Relaxed point defects in GeP2N4 (Pna21)

Each is one defect in a periodic cell, named by the atoms that it adds and removes. Nearby atoms may have rearranged, and its site needn't be the most stable one. Unless it was free, the lattice is the bulk crystal's, which may come from another functional.

Si in place of one P atom (Ge16N64P31Si, charge +1), loosely relaxed in r2SCAN+rVV10:
112
Lattice="0 -7.5434 -9.3814 0 7.5434 -9.3814 9.5426 -7.5434 0" pbc="T T T"
N 1.542 -1.12 -18.431
P 8.338 -6.405 -17.705
P 6.384 -4.208 -17.715
N 7.913 -6.517 -16.129
N 6.653 -3.935 -16.116
N 1.872 0.075 -16.067
N 1.802 -2.607 -15.861
N 4.43 -2.481 -15.669
N 9.174 -8.867 -15.642
P 7.888 -7.985 -15.358
Ge 8.468 -4.634 -15.389
P 5.972 -2.652 -15.362
P 3.151 -3.368 -15.335
P 1.175 -1.192 -15.3
N 7.617 -7.686 -13.765
N 6.429 -2.736 -13.807
N 2.904 -3.67 -13.738
N 1.61 -1.104 -13.724
N 7.756 -5.013 -13.575
N 2.992 -6.358 -13.517
N 2.951 1.159 -13.479
N 5.162 -5.071 -13.337
N 0.357 1.227 -13.309
Ge 5.84 -0.78 -13.079
Ge 5.802 -8.337 -13.011
P 8.356 -6.441 -13.007
P 3.623 -4.937 -12.992
P 6.444 -4.193 -13.039
Ge 1.096 -3.035 -12.924
P 1.628 0.35 -12.946
N 6.776 -3.87 -11.462
N 1.918 -7.418 -11.37
N 7.953 -6.538 -11.432
N 3.231 -4.822 -11.42
N 3.156 2.698 -11.38
N 6.65 -1.146 -11.303
N 1.904 0.063 -11.344
N 6.609 -8.776 -11.213
N 4.555 -2.453 -11.249
N 9.228 -8.908 -10.969
N 1.911 -2.622 -11.027
N 9.213 -1.264 -11.018
P 6.068 -2.567 -10.778
Ge 8.506 -12.098 -10.691
P 5.966 -10.189 -10.67
P 7.949 -8.006 -10.675
Ge 8.522 -4.603 -10.691
P 3.347 -3.335 -10.726
P 7.949 -0.37 -10.706
Ge 3.733 -6.773 -10.647
P 1.214 -1.2 -10.551
Ge 3.727 0.782 -10.637
N 6.464 -2.615 -9.188
N 6.383 -10.28 -9.09
N 7.691 -7.711 -9.071
N 3.621 -3.569 -9.093
N 7.633 -0.105 -9.11
N 4.91 -4.622 -8.95
N 1.474 -1.031 -8.952
N 2.861 3.895 -9.04
N 7.719 -12.526 -8.868
N 2.891 -6.439 -8.867
N 7.561 -5.028 -8.926
N 2.92 1.206 -8.834
N 5.101 2.47 -8.668
N 0.336 -6.286 -8.621
N 0.303 1.367 -8.575
Ge 5.835 -8.37 -8.357
P 6.381 -4.035 -8.408
Ge 5.815 -0.743 -8.385
P 1.585 -7.209 -8.289
P 8.295 -6.387 -8.326
P 1.582 0.461 -8.269
P 3.566 2.622 -8.297
Ge 1.016 4.524 -8.306
Si 3.421 -5.018 -8.2
Ge 0.364 -2.656 -7.89
N 7.873 -6.494 -6.76
N 6.567 -3.881 -6.8
N 1.904 0.185 -6.663
N 3.191 2.717 -6.717
N 6.633 -8.796 -6.557
N 3.089 -4.848 -6.59
N 6.557 -1.213 -6.543
N 9.252 -8.812 -6.411
N 1.752 -2.551 -6.426
N 4.344 -2.471 -6.229
P 7.911 -7.951 -6.017
Ge 8.433 -4.533 -6.02
P 5.892 -2.61 -5.977
Ge 3.76 0.8 -5.969
Ge 3.691 -6.772 -5.915
P 3.079 -3.378 -5.905
P 1.253 -1.09 -5.897
N 7.742 -7.685 -4.421
N 6.373 -2.738 -4.425
N 2.817 -3.655 -4.299
N 1.555 -1.015 -4.33
N 7.693 -4.987 -4.216
N 5.082 -5.053 -3.95
N 0.387 1.354 -3.93
P 8.382 -6.374 -3.655
P 3.545 -4.935 -3.577
P 6.375 -4.191 -3.646
Ge 1.006 -3 -3.593
P 1.642 0.448 -3.578
N 7.962 -6.457 -2.083
N 6.67 -3.911 -2.049
N 1.814 -2.581 -1.805
N 4.422 -2.501 -1.593
P 3.138 -3.373 -1.257
P 1.199 -1.161 -1.257

Si in place of one P atom (Ge40N160P79Si, charge -1), relaxed in r2SCAN+rVV10:
280
Lattice="9.5426 -7.5434 9.3814 9.5426 7.5434 -9.3814 0 15.0867 4.6907" pbc="T T T"
N 7.913 8.597 -6.746
N 11.449 7.679 -6.638
N 9.202 6.265 -6.278
N 9.199 13.8 -6.289
P 7.919 7.139 -5.976
Ge 8.489 10.504 -6.004
P 10.75 6.412 -5.939
N 12.409 3.894 -4.371
N 6.386 4.824 -4.393
N 7.636 7.428 -4.375
N 12.413 11.418 -4.381
N 11.161 14.024 -4.396
N 7.632 14.955 -4.372
N 11.124 6.471 -4.345
N 7.724 10.114 -4.167
N 12.504 8.727 -4.148
N 9.881 16.348 -3.952
N 9.891 8.828 -3.929
P 6.402 3.364 -3.626
Ge 10.578 4.568 -3.634
Ge 5.82 6.757 -3.642
P 11.171 7.944 -3.61
P 8.347 8.693 -3.618
P 13.119 10.152 -3.618
P 6.399 10.904 -3.626
Ge 10.595 12.09 -3.645
P 11.169 15.485 -3.63
P 8.342 16.225 -3.619
Ge 10.573 19.682 -3.643
N 3.163 2.728 -2.049
N 12.694 2.72 -2.042
N 6.686 3.655 -2.03
N 16.215 3.654 -2.022
N 11.443 7.668 -2.009
N 7.928 8.601 -2.043
N 12.704 10.26 -2.043
N 6.674 11.19 -2.029
N 11.446 15.203 -2.032
N 7.929 16.133 -2.045
N 12.697 17.806 -2.049
N 6.678 18.735 -2.031
N 11.351 4.976 -1.812
N 6.593 6.348 -1.826
N 11.363 12.514 -1.822
N 6.589 13.88 -1.821
N 11.356 20.065 -1.804
N 4.437 5.056 -1.606
N 13.958 5.055 -1.602
N 9.195 6.267 -1.59
N 13.972 12.592 -1.599
N 9.197 13.803 -1.596
Ge 8.509 2.983 -1.295
P 3.151 4.183 -1.279
P 12.676 4.182 -1.277
P 5.978 4.925 -1.276
P 15.502 4.918 -1.276
P 10.737 6.397 -1.262
P 7.913 7.143 -1.277
Ge 3.725 8.325 -1.293
Ge 13.266 8.329 -1.291
Ge 8.498 10.527 -1.292
P 12.688 11.719 -1.281
P 5.967 12.459 -1.272
P 10.741 13.936 -1.275
P 7.912 14.676 -1.276
Ge 13.268 15.885 -1.294
Ge 8.508 18.076 -1.289
P 12.676 19.267 -1.28
N 7.628 -0.114 0.317
N 17.149 -0.124 0.314
N 2.895 3.908 0.317
N 12.388 3.895 0.319
N 6.412 4.843 0.295
N 15.893 4.835 0.304
N 1.613 6.488 0.297
N 11.149 6.491 0.312
N 7.634 7.43 0.319
N 17.178 7.416 0.318
N 2.866 11.429 0.311
N 12.41 11.436 0.317
N 6.378 12.365 0.3
N 15.927 12.364 0.304
N 11.157 14.031 0.298
N 7.633 14.961 0.319
N 3.019 1.22 0.491
N 12.484 1.202 0.526
N 7.752 2.583 0.53
N 17.209 2.575 0.518
N 2.952 8.74 0.519
N 12.494 8.746 0.528
N 7.726 10.116 0.527
N 12.493 16.29 0.526
N 7.724 17.652 0.525
N 0.285 1.33 0.673
N 9.887 1.27 0.744
N 5.159 2.521 0.744
N 14.627 2.499 0.742
N 9.886 8.827 0.75
N 5.118 10.03 0.738
N 14.657 10.034 0.747
N 9.884 16.358 0.744
N 5.117 17.581 0.742
N 14.656 17.578 0.753
Ge 1.063 4.521 1.047
Ge 5.799 -0.784 1.067
Ge 15.356 -0.784 1.051
Si 1.622 0.41 1.061
P 11.168 0.4 1.068
P 8.344 1.149 1.073
P 17.875 1.16 1.05
P 3.607 2.612 1.051
P 13.092 2.627 1.075
P 6.43 3.385 1.069
P 15.909 3.372 1.065
Ge 10.572 4.565 1.058
Ge 5.815 6.752 1.057
Ge 15.351 6.755 1.056
P 1.628 7.942 1.062
P 11.169 7.953 1.071
P 8.344 8.695 1.076
P 3.575 10.161 1.066
P 13.116 10.167 1.073
P 6.397 10.906 1.066
P 15.944 10.904 1.069
Ge 10.587 12.103 1.052
Ge 5.802 14.3 1.064
Ge 15.356 14.299 1.06
P 11.171 15.492 1.066
P 8.342 16.23 1.072
P 13.114 17.715 1.075
N 7.931 1.052 2.647
N 3.178 2.716 2.628
N 12.682 2.721 2.649
N 7.93 8.6 2.649
N 17.473 8.587 2.647
N 3.165 10.248 2.638
N 12.697 10.261 2.645
N 7.928 16.137 2.646
N 11.448 0.115 2.663
N 16.195 3.645 2.663
N 6.709 3.671 2.665
N 1.906 7.656 2.658
N 11.446 7.667 2.668
N 6.672 11.19 2.663
N 16.218 11.189 2.664
N 1.907 15.182 2.67
N 11.446 15.204 2.662
N 1.812 12.49 2.832
N 6.591 -1.208 2.872
N 16.133 -1.204 2.868
N 1.823 4.963 2.867
N 11.353 4.978 2.873
N 6.586 6.35 2.876
N 16.129 6.335 2.871
N 11.356 12.515 2.87
N 6.586 13.879 2.872
N 16.124 13.878 2.868
N 9.197 -1.282 3.092
N 4.435 5.046 3.094
N 13.958 5.056 3.094
N 9.195 6.27 3.093
N 4.422 12.585 3.079
N 13.964 12.589 3.087
N 9.193 13.806 3.096
P 5.965 -2.629 3.421
P 15.514 -2.625 3.415
P 10.738 -1.151 3.42
P 7.911 -0.409 3.411
Ge 3.694 0.756 3.381
Ge 13.27 0.788 3.399
Ge 8.513 2.981 3.407
P 3.151 4.162 3.401
P 12.676 4.181 3.413
P 5.975 4.922 3.424
P 15.502 4.916 3.418
P 1.201 6.384 3.412
P 10.736 6.4 3.422
P 7.91 7.141 3.415
P 17.457 7.127 3.413
Ge 3.728 8.327 3.399
Ge 13.27 8.332 3.403
Ge 8.492 10.532 3.405
Ge 18.047 10.527 3.409
P 3.134 11.712 3.401
P 12.681 11.72 3.411
P 5.959 12.458 3.419
P 15.507 12.458 3.417
P 1.19 13.905 3.424
P 10.736 13.937 3.418
P 7.907 14.679 3.414
P 17.455 14.67 3.413
Ge 3.74 15.874 3.417
Ge 13.27 15.88 3.406
N 12.408 -3.652 5.007
N 6.383 -2.722 4.992
N 11.155 -1.055 4.992
N 7.634 -0.12 5.007
N 12.403 3.894 5.009
N 6.386 4.825 4.998
N 15.916 4.822 4.992
N 11.152 6.492 4.994
N 7.634 7.423 5.011
N 2.862 11.427 4.994
N 12.406 11.435 5.008
N 6.376 12.363 4.991
N 15.922 12.362 4.989
N 1.587 13.948 4.977
N 11.154 14.028 4.991
N 12.493 1.202 5.213
N 7.728 2.571 5.219
N 2.949 8.739 5.213
N 12.491 8.747 5.215
N 7.72 10.111 5.217
N 17.262 10.102 5.215
N 9.886 1.276 5.435
N 5.122 2.489 5.447
N 14.655 2.492 5.433
N 9.884 8.823 5.436
N 5.11 10.03 5.437
N 14.656 10.033 5.436
Ge 5.807 -0.79 5.745
Ge 15.354 6.751 5.747
Ge 10.585 12.1 5.749
P 6.398 -4.178 5.769
Ge 10.587 -2.993 5.754
P 11.17 0.405 5.756
P 8.343 1.145 5.765
P 13.113 2.624 5.761
P 6.401 3.363 5.763
Ge 10.582 4.561 5.751
Ge 5.811 6.752 5.753
P 11.168 7.952 5.759
P 8.342 8.691 5.767
P 3.564 10.169 5.757
P 13.115 10.167 5.765
P 6.392 10.905 5.758
P 15.942 10.905 5.755
N 7.93 1.05 7.337
N 12.699 2.717 7.332
N 7.929 8.596 7.339
N 12.699 10.261 7.336
N 11.447 0.121 7.351
N 6.682 3.651 7.358
N 11.446 7.666 7.353
N 6.673 11.189 7.354
N 11.367 -2.566 7.559
N 6.586 -1.202 7.563
N 11.362 4.976 7.559
N 6.59 6.339 7.565
N 11.36 12.515 7.562
N 9.198 -1.279 7.779
N 13.969 5.048 7.778
N 9.198 6.266 7.78
N 4.426 12.589 7.782
N 13.969 12.591 7.781
Ge 8.522 -4.588 8.137
P 10.74 -1.149 8.11
P 7.912 -0.411 8.102
Ge 8.503 2.979 8.097
P 12.685 4.175 8.1
P 5.971 4.916 8.113
P 10.74 6.398 8.111
P 7.913 7.137 8.107
Ge 13.265 8.332 8.103
Ge 8.492 10.525 8.102
P 12.686 11.72 8.104
N 11.158 6.487 9.679
N 7.633 7.421 9.7
N 7.723 2.563 9.908
N 12.49 8.747 9.911
N 7.719 10.109 9.911
N 9.885 1.274 10.126
N 9.886 8.814 10.135
Ge 10.581 4.554 10.423
P 8.344 1.14 10.457
P 11.172 7.94 10.464
P 8.344 8.688 10.463
P 13.118 10.167 10.458
N 7.921 8.591 12.03
N 9.186 6.249 12.447
